Relaxed crystal structures

LuPO4 (I41/amd), relaxed in HSEsol:
{"group": "I4_1/amd", "origin": 2, "cell": {"a": 6.761, "c": 5.916}, "sites": [["Lu", "4a", 0, 0.75, 0.125], ["P", "4b", 0, 0.25, 0.375], ["O", "16h", 0, 0.0735, 0.2127]]}

LaLuO3 (Pnma), relaxed in HSEsol:
{"group": "Pnma", "cell": {"a": 5.968, "b": 8.309, "c": 5.769}, "sites": [["La", "4c", 0.0505, 0.25, 0.4845], ["Lu", "4a", 0, 0, 0], ["O", "4c", 0.4473, 0.25, 0.6225], ["O", "8d", 0.1966, 0.5651, 0.6949]]}

Lu6TeO12 (R-3), relaxed in r2SCAN:
{"group": "R-3", "cell": {"a": 9.647, "c": 9.157}, "sites": [["Lu", "18f", 0.0402, 0.253, 0.6428], ["Te", "3a", 0, 0, 0], ["O", "18f", 0.0308, 0.2223, 0.3994], ["O", "18f", 0.0385, 0.1863, 0.8874]]}
